Relaxed structures from a DFT study of interstitial H in amorphous In-Ga oxide (In:Ga = 1:2)

They can include metastable forms and reference structures, such as a clean host or a free molecule. Learned potentials proposed many of the starting structures, and made any amorphous part.

A periodic cell (Ga48HIn24O108, charge +1), relaxed in r2SCAN:
181
Lattice="13.0972 0 0 0 13.0972 0 0 0 13.0972" pbc="T T T"
O 10.668 9.422 0.07
O 0.773 6.176 0.201
O 3.162 9.033 0.336
Ga 10.311 11.231 0.283
O 8.419 10.876 0.364
Ga 13.051 1.97 0.568
O 0.732 10.604 0.597
O 11.218 12.829 0.638
In 4.602 0.191 0.749
Ga 2.772 3.571 0.846
O 3.526 5.502 0.952
Ga 8.479 6.078 1.028
O 5.763 11.54 1.013
O 6.759 5.66 1.077
O 6.316 1.483 1.184
O 3.31 1.794 1.309
O 12.759 8.274 1.283
O 0.721 0.622 1.53
Ga 11.144 4.207 1.511
O 11.573 2.434 1.635
O 9.059 7.82 1.645
In 9.977 1.059 1.846
O 9.397 4.664 1.84
Ga 7.2 10.818 1.86
Ga 0.059 6.593 1.99
In 12.859 11.888 1.996
In 1.732 9.191 2.059
In 10.966 8.83 2.313
O 10.905 10.971 2.342
O 3.332 12.354 2.307
Ga 2.284 0.772 2.437
O 6.785 9.107 2.407
O 12.592 4.881 2.503
O 2.507 4.008 2.728
Ga 3.047 5.813 2.738
O 1.722 7.099 2.651
Ga 6.694 2.076 2.851
O 8.525 2.03 3.005
O 3.466 9.467 3.204
O 8.071 11.802 3.214
Ga 8.181 8.211 3.324
O 6.613 3.823 3.398
O 11.715 7.188 3.37
O 0.636 10.403 3.351
Ga 8.383 4.49 3.456
O 8.233 6.311 3.746
Ga 3.765 11.211 3.671
O 10.263 0.298 3.817
O 4.464 6.408 3.761
In 5.178 8.483 3.797
Ga 9.907 11.514 3.908
O 5.84 0.828 3.976
O 9.579 9.4 3.97
O 0.004 12.818 3.989
O 2.586 1.264 4.163
O 5.493 10.964 4.161
O 0.396 2.724 4.334
Ga 13.05 4.501 4.26
Ga 6.707 12.253 4.417
Ga 2.276 3.162 4.461
Ga 9.351 1.88 4.75
O 9.491 3.83 4.719
In 5.341 4.801 4.807
Ga 12.517 1.236 4.852
Ga 4.264 1.285 4.909
O 7.041 8.145 4.859
Ga 0.878 11.424 4.866
O 4.1 3.131 4.987
O 1.637 4.957 4.973
Ga 11.268 6.863 5.111
O 2.736 11.65 5.189
O 11.059 2.148 5.512
O 11.867 5.154 5.491
Ga 7.958 6.593 5.663
O 10.595 11.383 5.71
O 9.667 7.191 5.949
O 4.868 8.771 5.918
O 7.047 5.016 5.973
O 11.964 8.338 6.009
O 8.031 1.905 6.083
O 2.007 8.021 6.06
O 7.249 12.497 6.117
In 10.043 9.338 6.204
Ga 10.763 3.853 6.282
O 4.588 0.281 6.426
O 12.886 0.454 6.533
O 0.481 10.652 6.466
In 2.323 6.024 6.64
Ga 6.584 9.037 6.552
O 8.122 10.057 6.6
O 4.302 5.289 6.659
Ga 0.456 8.817 6.662
O 2.301 2.311 6.818
Ga 6.446 0.947 6.86
Ga 3.344 12.077 6.938
Ga 7.63 3.513 7.019
Ga 3.437 8.825 6.979
Ga 11.362 12.498 7.006
O 5.842 2.705 7.064
O 7.204 7.42 7.324
O 9.339 4.356 7.356
Ga 1.151 1.177 7.619
In 3.921 3.26 7.655
Ga 7.498 11.45 7.709
O 10.39 0.778 7.799
O 11.878 3.477 7.908
O 3.447 10.436 7.874
O 1.974 12.682 8.002
O 1.815 4.794 8.233
In 5.535 6.272 8.218
O 12.677 6.34 8.151
O 3.566 7.441 8.249
O 6.185 10.172 8.196
O 10.121 8.974 8.335
O 6.695 0.031 8.483
O 0.84 8.935 8.509
O 11.872 11.604 8.539
Ga 13.07 4.681 8.729
In 0.765 11.057 8.667
Ga 11.516 1.873 8.796
O 7.098 4.94 8.836
O 7.891 2.673 8.89
Ga 8.946 4.841 9.077
In 8.309 8.118 9.116
O 8.785 11.72 9.079
In 8.734 0.81 9.166
O 0.185 1.463 9.192
In 11.58 7.614 9.234
O 4.549 4.631 9.283
Ga 4.844 10.576 9.417
O 9.639 6.512 9.63
O 4.159 12.366 9.57
O 5.049 2.05 9.696
O 6.456 7.47 9.746
Ga 6.343 3.451 9.762
In 2.275 8.12 9.817
In 10.498 10.611 9.775
Ga 2.797 4.842 9.892
O 2.469 3.071 10.139
Ga 5.706 0.227 10.183
O 10.399 1.648 10.3
O 13.094 4.027 10.52
O 4.143 9.205 10.549
O 11.897 9.284 10.471
O 9.737 4.186 10.629
O 1.537 11.187 10.609
H 10.028 3.237 10.696
Ga 0.847 2.226 10.811
O 2.048 6.224 10.758
O 8.743 9.481 10.773
Ga 2.81 12.488 10.848
O 5.958 11.247 10.926
O 7.52 0.439 10.962
Ga 3.81 2.195 11.203
O 11.959 6.614 11.225
Ga 5.516 7.946 11.161
In 7.976 11.446 11.249
O 2.265 1.021 11.406
Ga 10.345 5.717 11.532
O 10.15 11.98 11.539
O 6.683 3.64 11.6
O 1.368 8.621 11.658
O 4.552 6.566 11.783
Ga 10.758 0.734 11.935
O 5.034 0.859 11.912
O 12.524 1.468 11.973
Ga 0.007 5.01 12.114
In 12.436 8.464 12.299
Ga 1.919 10.316 12.331
O 3.926 3.572 12.432
O 9.018 6.602 12.42
O 3.348 11.625 12.45
In 7.285 1.86 12.492
O 6.441 8.808 12.496
In 2.673 6.99 12.737
In 8.6 8.685 12.746
In 4.915 10.239 12.724
In 5.432 4.984 12.837
O 11.382 4.748 12.88
O 9.307 1.448 12.986
O 1.044 3.377 13.086

A periodic cell (Ga48HIn24O108, charge +1), relaxed in HSE06:
181
Lattice="13.0972 0 0 0 13.0972 0 0 0 13.0972" pbc="T T T"
O 1.042 3.37 0.01
O 10.66 9.421 0.063
O 0.774 6.172 0.185
O 3.155 9.012 0.317
Ga 10.305 11.225 0.277
O 8.415 10.869 0.363
Ga 13.054 1.958 0.578
O 0.745 10.601 0.609
O 11.209 12.815 0.646
In 4.628 0.203 0.76
Ga 2.782 3.569 0.84
O 3.517 5.507 0.927
Ga 8.475 6.083 1.05
O 5.76 11.535 1.003
O 6.772 5.613 1.064
O 6.333 1.486 1.181
O 3.306 1.787 1.3
O 12.732 8.261 1.261
Ga 11.149 4.206 1.525
O 0.714 0.614 1.554
O 11.574 2.435 1.636
O 9.048 7.829 1.65
In 9.986 1.061 1.846
O 9.414 4.686 1.864
Ga 7.191 10.812 1.858
Ga 0.065 6.603 1.979
In 1.746 9.198 2.043
In 12.858 11.879 2.002
In 10.958 8.823 2.305
O 3.358 12.369 2.306
Ga 2.294 0.767 2.427
O 6.78 9.107 2.423
O 10.918 10.955 2.351
O 12.585 4.902 2.515
O 1.727 7.112 2.626
O 2.539 4.028 2.719
Ga 3.063 5.836 2.704
Ga 6.714 2.079 2.848
O 8.543 2.055 2.992
O 3.479 9.471 3.182
O 8.057 11.782 3.218
Ga 8.179 8.216 3.336
O 0.673 10.425 3.333
O 6.618 3.819 3.405
O 11.733 7.218 3.384
Ga 8.387 4.488 3.466
O 8.219 6.309 3.745
O 4.476 6.413 3.74
Ga 3.763 11.211 3.661
O 10.215 0.283 3.803
In 5.179 8.491 3.8
Ga 9.902 11.5 3.906
O 5.853 0.84 3.974
O 9.578 9.399 3.969
O 13.08 12.818 4.012
O 2.61 1.293 4.141
O 5.486 10.978 4.152
O 0.416 2.739 4.338
Ga 13.053 4.511 4.269
Ga 2.295 3.186 4.426
Ga 6.704 12.253 4.418
Ga 9.356 1.869 4.741
O 9.473 3.822 4.742
In 5.348 4.816 4.788
Ga 4.277 1.299 4.904
Ga 12.556 1.253 4.878
O 7.035 8.138 4.863
Ga 0.881 11.426 4.861
O 4.104 3.147 5.006
O 1.639 4.963 4.971
Ga 11.275 6.879 5.117
O 2.735 11.663 5.172
O 11.069 2.153 5.485
O 11.853 5.156 5.483
Ga 7.953 6.593 5.664
O 10.589 11.378 5.716
O 9.66 7.202 5.929
O 4.869 8.787 5.909
O 7.043 5.011 5.968
O 11.958 8.341 6.041
O 8.038 1.885 6.074
O 2.004 8.013 6.082
O 7.233 12.482 6.122
In 10.034 9.338 6.209
Ga 10.755 3.851 6.28
O 4.589 0.284 6.412
O 0.487 10.653 6.456
O 12.887 0.477 6.562
O 4.307 5.308 6.637
In 2.334 6.021 6.629
Ga 6.583 9.03 6.554
O 8.118 10.051 6.602
Ga 0.457 8.825 6.675
Ga 6.45 0.932 6.869
O 2.324 2.311 6.867
Ga 3.348 12.076 6.918
Ga 7.644 3.497 6.994
Ga 3.445 8.823 6.981
Ga 11.366 12.493 7.007
O 5.862 2.689 7.069
O 7.189 7.412 7.327
O 9.332 4.356 7.36
Ga 1.17 1.176 7.646
In 3.955 3.283 7.597
Ga 7.502 11.443 7.714
O 10.397 0.765 7.811
O 3.487 10.445 7.849
O 11.862 3.476 7.914
O 1.977 12.668 7.987
O 1.769 4.83 8.222
In 5.529 6.263 8.229
O 12.613 6.349 8.185
O 3.583 7.446 8.246
O 6.205 10.159 8.211
O 10.084 8.97 8.341
O 6.703 0.025 8.491
O 0.896 8.969 8.502
O 11.872 11.583 8.533
Ga 13.037 4.694 8.737
In 0.767 11.068 8.668
Ga 11.518 1.868 8.798
O 7.905 2.661 8.88
O 7.076 4.922 8.85
Ga 8.923 4.843 9.075
In 8.28 8.128 9.12
O 8.788 11.72 9.084
In 8.739 0.804 9.175
O 0.187 1.476 9.201
O 4.514 4.619 9.234
In 11.501 7.591 9.257
Ga 4.853 10.578 9.414
O 9.588 6.516 9.636
O 4.163 12.357 9.585
O 5.061 2.044 9.72
O 6.445 7.467 9.746
Ga 6.363 3.416 9.758
In 2.286 8.133 9.812
In 10.493 10.606 9.771
Ga 2.773 4.85 9.851
Ga 5.706 0.218 10.197
O 2.455 3.104 10.201
O 10.402 1.643 10.303
O 13.088 4.038 10.527
O 4.148 9.204 10.539
O 11.864 9.26 10.462
O 9.734 4.191 10.619
O 1.526 11.202 10.606
H 10.023 3.248 10.689
O 2.085 6.252 10.735
Ga 0.849 2.231 10.821
O 8.731 9.482 10.778
O 5.967 11.245 10.927
Ga 2.816 12.482 10.859
O 7.522 0.435 10.97
Ga 3.814 2.198 11.209
O 11.919 6.611 11.244
Ga 5.513 7.948 11.162
In 7.977 11.443 11.247
O 2.273 1.021 11.385
O 10.149 11.976 11.538
O 6.696 3.618 11.595
Ga 10.325 5.701 11.56
O 1.349 8.628 11.644
O 4.57 6.563 11.794
Ga 10.759 0.731 11.937
O 5.021 0.838 11.92
O 12.526 1.464 11.984
Ga 13.089 4.994 12.13
In 12.425 8.453 12.284
Ga 1.904 10.31 12.321
O 9.015 6.605 12.443
O 3.339 11.595 12.443
In 7.302 1.856 12.494
O 3.967 3.548 12.463
O 6.434 8.815 12.492
In 2.674 6.984 12.715
In 8.597 8.687 12.744
In 4.91 10.241 12.72
In 5.444 4.977 12.822
O 11.373 4.733 12.891
O 9.312 1.438 12.993

A periodic cell (Ga48In24O108), relaxed in r2SCAN:
180
Lattice="13.0972 0 0 0 13.0972 0 0 0 13.0972" pbc="T T T"
O 10.686 9.364 0.044
O 1.075 3.414 0.084
O 0.808 6.161 0.202
Ga 10.369 11.178 0.281
O 3.183 8.927 0.365
O 8.463 10.858 0.405
Ga 0.023 1.96 0.543
O 0.75 10.552 0.617
O 11.297 12.776 0.611
In 4.737 0.29 0.869
Ga 2.796 3.555 0.94
O 3.546 5.448 1.005
Ga 8.524 6.066 0.971
O 5.826 11.581 1.05
O 6.47 1.614 1.07
O 6.831 5.55 1.089
O 12.761 8.211 1.26
O 0.805 0.577 1.426
O 3.366 1.808 1.432
Ga 11.186 4.179 1.548
O 9.07 7.798 1.648
O 11.663 2.418 1.667
O 9.42 4.649 1.846
In 10.125 1.01 1.895
Ga 7.264 10.864 1.91
Ga 0.089 6.565 2.005
In 12.924 11.861 1.996
In 1.79 9.168 2.057
In 10.991 8.774 2.283
O 10.974 10.898 2.295
O 3.414 12.379 2.333
O 6.818 9.144 2.4
Ga 2.268 0.733 2.492
O 12.606 4.876 2.551
O 1.738 7.083 2.69
Ga 6.813 2.066 2.793
Ga 3.042 5.78 2.782
O 2.527 3.986 2.854
O 8.606 1.763 3.152
O 3.563 9.499 3.16
Ga 8.2 8.257 3.32
O 8.212 11.853 3.25
O 6.671 3.781 3.407
Ga 8.348 4.624 3.417
O 11.737 7.183 3.404
O 0.662 10.322 3.369
O 10.783 0.18 3.708
O 4.497 6.409 3.741
O 8.127 6.39 3.742
Ga 3.899 11.226 3.664
In 5.215 8.467 3.801
O 5.893 0.817 3.865
Ga 10.046 11.476 3.882
O 0.351 12.854 3.885
O 9.623 9.396 3.962
O 2.659 1.259 4.191
O 5.634 11.02 4.151
O 0.314 2.641 4.336
Ga 13.028 4.433 4.301
Ga 6.838 12.311 4.467
Ga 12.318 1.108 4.648
Ga 2.215 3.076 4.641
O 9.41 4.013 4.732
Ga 4.361 1.293 4.831
In 5.329 4.8 4.785
Ga 1.002 11.401 4.829
Ga 9.192 2.162 4.879
O 7.057 8.23 4.876
O 4.146 3.119 5.092
O 1.583 4.902 5.071
Ga 11.273 6.868 5.135
O 2.855 11.589 5.185
O 10.942 2.205 5.457
O 11.854 5.152 5.523
Ga 7.918 6.65 5.679
O 10.587 11.373 5.708
O 9.645 7.201 5.929
O 4.85 8.826 5.904
O 6.98 5.089 5.99
O 1.983 8.063 6.037
O 7.837 2.083 6.116
O 11.942 8.326 6.087
In 10.004 9.345 6.213
O 7.285 12.626 6.181
O 4.618 0.346 6.41
O 12.764 0.446 6.39
Ga 10.77 3.879 6.364
O 0.501 10.697 6.431
O 4.247 5.352 6.623
Ga 6.559 9.105 6.565
O 8.094 10.139 6.568
O 2.151 2.404 6.67
In 2.246 6.083 6.676
Ga 0.443 8.877 6.665
Ga 3.392 12.112 6.926
Ga 6.39 1.029 6.991
Ga 3.413 8.867 6.965
Ga 11.31 12.511 7.013
Ga 7.544 3.656 7.152
O 5.766 2.77 7.343
O 7.167 7.478 7.328
Ga 1.037 1.19 7.434
O 9.334 4.337 7.417
In 3.79 3.368 7.53
O 10.321 0.815 7.734
Ga 7.494 11.494 7.737
O 11.883 3.481 7.94
O 3.444 10.474 7.868
O 1.958 12.76 7.861
O 1.866 4.749 8.237
In 5.521 6.272 8.205
O 12.812 6.354 8.197
O 3.541 7.46 8.218
O 6.173 10.208 8.204
O 10.084 8.987 8.325
O 0.892 9.013 8.49
O 11.873 11.605 8.525
O 6.675 0.034 8.558
In 0.81 11.137 8.649
Ga 11.46 1.86 8.808
Ga 0.008 4.662 8.761
O 7.104 4.905 8.763
O 7.891 2.661 8.979
O 0.164 1.448 9.079
In 8.297 8.076 9.134
O 8.781 11.719 9.113
In 8.719 0.798 9.222
Ga 8.972 4.71 9.216
In 11.519 7.542 9.203
O 4.556 4.614 9.268
Ga 4.828 10.582 9.441
O 9.635 6.503 9.536
O 4.136 12.349 9.59
Ga 6.265 3.426 9.722
O 6.442 7.419 9.769
In 2.26 8.111 9.804
In 10.508 10.587 9.778
O 5.084 1.984 9.878
Ga 2.824 4.792 9.927
O 2.5 3.011 10.096
Ga 5.694 0.188 10.301
O 10.454 1.365 10.271
O 11.868 9.201 10.45
O 0.07 3.992 10.534
O 4.141 9.174 10.531
O 1.538 11.243 10.604
Ga 0.84 2.159 10.71
O 9.711 4.109 10.735
O 2.101 6.209 10.755
O 8.718 9.47 10.775
O 5.964 11.247 10.956
Ga 2.884 12.496 10.977
O 7.498 0.455 11.083
O 11.964 6.522 11.196
Ga 5.504 7.942 11.174
Ga 3.764 2.144 11.261
In 7.988 11.447 11.293
O 2.174 1.008 11.429
Ga 10.353 5.587 11.529
O 6.673 3.695 11.571
O 1.353 8.596 11.642
O 10.162 11.911 11.566
O 4.589 6.539 11.833
O 4.739 0.62 11.941
Ga 10.838 0.684 11.944
O 12.554 1.497 11.954
Ga 0.039 4.948 12.153
In 12.419 8.345 12.268
Ga 1.862 10.282 12.288
In 7.599 2.076 12.425
O 9.082 6.619 12.403
O 3.913 3.532 12.47
O 6.433 8.805 12.512
O 3.301 11.476 12.491
In 2.703 6.944 12.749
In 8.612 8.681 12.743
In 4.92 10.229 12.817
In 5.44 4.936 12.865
O 11.435 4.759 12.95
O 9.455 1.452 13.052

A periodic cell (Ga48HIn24O108, charge -1), relaxed in r2SCAN:
181
Lattice="13.0972 0 0 0 13.0972 0 0 0 13.0972" pbc="T T T"
O 9.235 1.323 0.009
O 0.983 5.868 0.076
Ga 10.213 11.162 0.334
O 3.135 9.143 0.358
Ga 13.022 1.754 0.503
O 8.326 10.835 0.457
O 0.601 10.424 0.582
O 11.173 12.716 0.661
In 4.441 0.018 0.778
Ga 2.696 3.151 0.793
O 4.019 6.008 0.802
O 5.713 11.44 0.888
Ga 8.575 6.074 1.036
O 12.563 7.945 1.17
O 6.24 1.375 1.343
Ga 11.219 4.207 1.282
O 6.937 5.49 1.413
O 0.68 0.414 1.451
O 3.17 1.518 1.489
O 11.574 2.428 1.498
Ga 0.261 6.407 1.718
O 9.121 7.794 1.697
O 9.508 4.652 1.813
In 10.053 1.009 1.915
Ga 7.017 10.821 2.019
In 12.764 11.774 2.029
In 1.849 9.236 2.088
O 10.913 10.72 2.297
O 2.6 4.087 2.417
O 12.547 4.922 2.429
O 1.876 7.081 2.354
In 11.035 8.604 2.433
O 6.811 9.022 2.431
O 3.189 12.123 2.377
Ga 3.285 5.839 2.467
Ga 2.076 0.475 2.672
Ga 6.715 2.005 2.955
O 8.228 11.803 3.243
O 8.514 1.529 3.276
O 3.57 9.395 3.268
Ga 8.414 4.62 3.394
Ga 8.222 8.207 3.377
O 0.597 10.255 3.386
O 10.991 0.038 3.547
O 6.767 3.736 3.507
O 4.576 6.287 3.671
O 11.878 7.256 3.737
Ga 3.926 11.133 3.722
O 5.746 11.162 3.749
In 5.221 8.284 3.77
O 8.402 6.37 3.867
Ga 10.03 11.409 3.855
O 0.522 12.813 3.893
O 0.306 2.668 4.117
Ga 2.271 3.206 4.133
O 9.619 9.332 4.069
O 5.838 0.928 4.195
O 2.611 1.331 4.21
Ga 12.958 4.469 4.184
Ga 6.869 12.407 4.421
Ga 12.413 1.08 4.602
O 9.528 3.889 4.624
O 4.028 3.259 4.824
O 1.601 4.896 4.773
Ga 9.139 2.1 4.92
In 5.433 4.74 4.905
O 7.034 8.099 4.893
Ga 1.053 11.309 4.853
Ga 4.212 1.438 5.105
O 2.89 11.546 5.227
O 10.936 2.017 5.391
Ga 11.284 6.814 5.37
O 11.906 5.057 5.566
O 10.629 11.36 5.667
Ga 7.97 6.615 5.776
O 4.86 9.069 5.781
O 7.13 5.019 6.041
O 2.048 7.945 6
O 7.288 12.632 6.141
O 9.666 7.189 6.167
O 8.011 2.078 6.342
Ga 10.794 3.71 6.257
In 9.99 9.365 6.262
O 12.859 0.448 6.37
O 4.474 5.785 6.433
In 2.448 5.877 6.447
O 0.513 10.563 6.422
O 4.55 0.303 6.528
Ga 6.552 9.09 6.528
O 8.054 10.161 6.499
O 11.965 8.125 6.558
Ga 0.547 8.756 6.657
Ga 6.433 1.061 6.902
Ga 3.485 8.794 6.914
Ga 11.369 12.524 6.946
O 2.384 2.24 7.043
O 5.705 2.779 7.005
Ga 3.332 12.071 7.024
O 9.419 4.384 7.316
Ga 7.544 3.696 7.381
O 7.169 7.519 7.361
Ga 1.078 1.12 7.592
Ga 7.448 11.509 7.692
O 10.365 0.737 7.775
O 11.872 3.227 7.805
O 3.394 10.394 7.859
O 1.838 12.578 7.962
O 1.473 5.008 8.061
In 3.98 2.865 8.187
O 3.591 7.529 8.242
O 6.148 10.227 8.165
In 5.494 6.282 8.277
O 11.689 5.883 8.446
O 10.02 9.176 8.351
O 6.641 0.076 8.488
O 11.864 11.621 8.473
Ga 12.898 4.522 8.647
O 0.78 8.767 8.552
In 0.693 10.934 8.746
O 7.165 5.038 8.835
Ga 9.889 5.347 8.759
Ga 11.491 1.735 8.89
O 7.863 2.635 8.987
O 4.193 4.789 9.03
In 11.665 7.883 9.099
O 8.709 11.737 9.073
In 8.694 0.79 9.159
O 0.193 1.437 9.221
In 8.157 8.286 9.164
Ga 4.773 10.58 9.38
O 4.096 12.385 9.525
Ga 2.526 4.981 9.717
O 9.644 6.928 9.693
O 6.245 7.704 9.717
O 4.894 1.946 9.789
In 10.442 10.742 9.781
In 2.447 8.099 9.912
Ga 5.652 0.234 10.203
O 2.432 3.224 10.248
Ga 7.739 3.963 10.247
O 10.341 1.465 10.304
O 12.945 3.968 10.449
O 9.581 4.468 10.412
O 11.98 9.528 10.389
O 1.469 6.191 10.544
O 3.854 9.58 10.608
O 1.394 11.276 10.681
O 8.654 9.541 10.834
Ga 2.76 12.496 10.82
Ga 0.824 2.275 10.901
O 5.926 11.281 10.875
O 7.482 0.42 10.973
O 11.89 6.849 11.168
O 3.884 6.92 11.166
Ga 3.82 2.24 11.269
In 7.914 11.467 11.318
O 2.299 1.061 11.364
Ga 5.632 7.397 11.368
Ga 10.257 5.881 11.464
O 10.052 11.953 11.579
Ga 13.095 5.415 11.664
H 6.301 5.96 11.738
O 1.328 8.62 11.689
O 12.452 1.32 11.922
O 6.998 3.589 11.888
Ga 10.666 0.682 11.964
O 5.068 0.861 12.03
In 12.388 8.702 12.278
Ga 1.9 10.335 12.328
O 8.893 6.645 12.42
In 4.876 10.174 12.5
O 3.286 11.695 12.469
In 7.176 1.653 12.619
O 6.327 8.626 12.55
O 4.049 3.489 12.665
O 11.414 4.942 12.731
In 2.626 7.114 12.777
In 8.498 8.72 12.809
O 1.103 3.018 12.961
In 5.619 4.861 13.085
O 10.582 9.402 13.069

A periodic cell (Ga48HIn24O108, charge -1), relaxed in HSE06:
181
Lattice="13.0972 0 0 0 13.0972 0 0 0 13.0972" pbc="T T T"
O 9.244 1.315 0.012
O 0.984 5.874 0.05
O 3.144 9.135 0.346
Ga 10.214 11.161 0.32
Ga 13.023 1.749 0.509
O 8.331 10.832 0.452
O 0.625 10.404 0.604
O 11.171 12.703 0.667
In 4.453 0.018 0.78
Ga 2.704 3.141 0.799
O 4.012 6 0.789
O 5.714 11.44 0.889
Ga 8.575 6.095 1.048
O 12.465 7.886 1.135
O 6.255 1.383 1.336
Ga 11.22 4.216 1.29
O 6.946 5.477 1.384
O 0.667 0.411 1.469
O 3.17 1.504 1.481
O 11.575 2.436 1.497
Ga 0.261 6.411 1.681
O 9.121 7.816 1.702
O 9.517 4.68 1.824
In 10.072 1.009 1.911
Ga 7.016 10.824 2.023
In 12.779 11.755 2.017
In 1.892 9.253 2.084
O 1.872 7.096 2.312
O 10.936 10.704 2.305
O 2.608 4.092 2.417
O 12.532 4.96 2.445
O 3.201 12.132 2.38
Ga 3.284 5.848 2.451
In 11.037 8.595 2.465
O 6.805 9.032 2.453
Ga 2.078 0.471 2.672
Ga 6.734 2.014 2.945
O 8.23 11.806 3.248
O 8.534 1.549 3.258
O 3.597 9.398 3.261
Ga 8.417 4.627 3.399
Ga 8.219 8.216 3.381
O 0.636 10.268 3.362
O 6.771 3.744 3.498
O 10.979 0.042 3.553
O 4.575 6.295 3.654
Ga 3.935 11.137 3.717
O 5.747 11.185 3.743
O 11.912 7.338 3.816
In 5.228 8.281 3.784
Ga 10.038 11.413 3.848
O 8.392 6.378 3.86
O 0.519 12.817 3.903
O 0.308 2.678 4.121
Ga 2.278 3.216 4.13
O 9.608 9.345 4.07
O 5.858 0.939 4.184
O 2.628 1.348 4.194
Ga 12.962 4.477 4.189
Ga 6.875 12.412 4.425
Ga 12.416 1.085 4.61
O 9.524 3.892 4.628
O 4.035 3.269 4.826
O 1.603 4.897 4.779
Ga 1.053 11.303 4.842
Ga 9.144 2.105 4.911
In 5.429 4.757 4.89
O 7.035 8.095 4.898
Ga 4.234 1.449 5.083
O 2.889 11.541 5.211
O 10.937 2.03 5.386
Ga 11.315 6.838 5.425
O 11.898 5.063 5.561
O 10.623 11.351 5.671
Ga 7.972 6.618 5.774
O 4.863 9.054 5.787
O 7.121 5.024 6.025
O 2.051 7.935 6.041
O 9.669 7.22 6.146
O 7.271 12.629 6.149
O 8.005 2.076 6.32
Ga 10.785 3.718 6.255
In 9.942 9.382 6.254
O 12.848 0.455 6.383
O 4.465 5.796 6.419
In 2.448 5.87 6.449
O 0.494 10.557 6.395
O 4.545 0.311 6.506
Ga 6.548 9.082 6.537
O 8.023 10.177 6.481
O 11.991 8.089 6.684
Ga 0.564 8.768 6.705
Ga 6.438 1.055 6.91
Ga 3.496 8.79 6.933
O 5.708 2.764 7.013
Ga 3.335 12.072 6.993
Ga 11.377 12.504 6.952
O 2.385 2.239 7.083
O 9.405 4.392 7.309
Ga 7.536 3.687 7.363
O 7.167 7.516 7.362
Ga 1.082 1.11 7.6
Ga 7.442 11.507 7.702
O 10.367 0.711 7.781
O 11.85 3.223 7.809
O 3.46 10.416 7.834
O 1.842 12.564 7.94
O 1.445 5.014 8.046
In 3.994 2.85 8.191
O 6.179 10.203 8.203
In 5.482 6.269 8.272
O 3.626 7.543 8.264
O 9.963 9.195 8.334
O 6.638 0.071 8.496
O 11.657 5.856 8.466
O 11.871 11.606 8.482
Ga 12.88 4.513 8.642
O 0.89 8.849 8.568
O 7.125 4.998 8.818
Ga 9.862 5.325 8.771
In 0.704 10.957 8.764
Ga 11.489 1.721 8.88
O 7.883 2.622 8.97
O 4.155 4.784 8.988
In 11.571 7.86 9.057
O 8.712 11.744 9.073
In 8.699 0.784 9.168
O 0.19 1.436 9.22
In 8.13 8.292 9.167
Ga 4.777 10.592 9.382
O 4.095 12.388 9.557
Ga 2.498 4.966 9.694
O 9.611 6.924 9.662
O 6.258 7.648 9.726
O 4.891 1.948 9.8
In 10.437 10.732 9.776
In 2.461 8.105 9.921
Ga 5.651 0.235 10.216
Ga 7.711 3.939 10.232
O 10.346 1.459 10.298
O 2.428 3.229 10.272
O 11.941 9.462 10.347
O 12.957 3.967 10.443
O 9.543 4.476 10.422
O 1.474 6.197 10.524
O 3.861 9.59 10.609
O 1.393 11.286 10.7
O 8.642 9.547 10.826
Ga 0.826 2.271 10.904
O 5.934 11.285 10.886
Ga 2.768 12.492 10.853
O 7.483 0.418 10.98
O 11.865 6.819 11.153
O 3.883 6.938 11.178
Ga 3.818 2.24 11.278
In 7.918 11.469 11.309
O 2.301 1.063 11.363
Ga 5.629 7.404 11.375
Ga 10.253 5.852 11.486
Ga 0 5.421 11.641
O 10.055 11.955 11.566
H 6.298 5.954 11.745
O 1.313 8.615 11.699
O 12.449 1.322 11.93
O 6.982 3.569 11.874
Ga 10.665 0.682 11.959
O 5.066 0.857 12.035
In 12.365 8.659 12.245
Ga 1.897 10.324 12.332
O 8.915 6.66 12.435
O 6.336 8.636 12.539
In 4.883 10.18 12.498
O 3.286 11.683 12.487
In 7.188 1.651 12.62
O 4.06 3.478 12.679
O 11.417 4.921 12.729
In 2.627 7.118 12.775
In 8.514 8.73 12.795
O 1.11 3.005 12.98
O 10.586 9.422 13.019
In 5.617 4.861 13.077
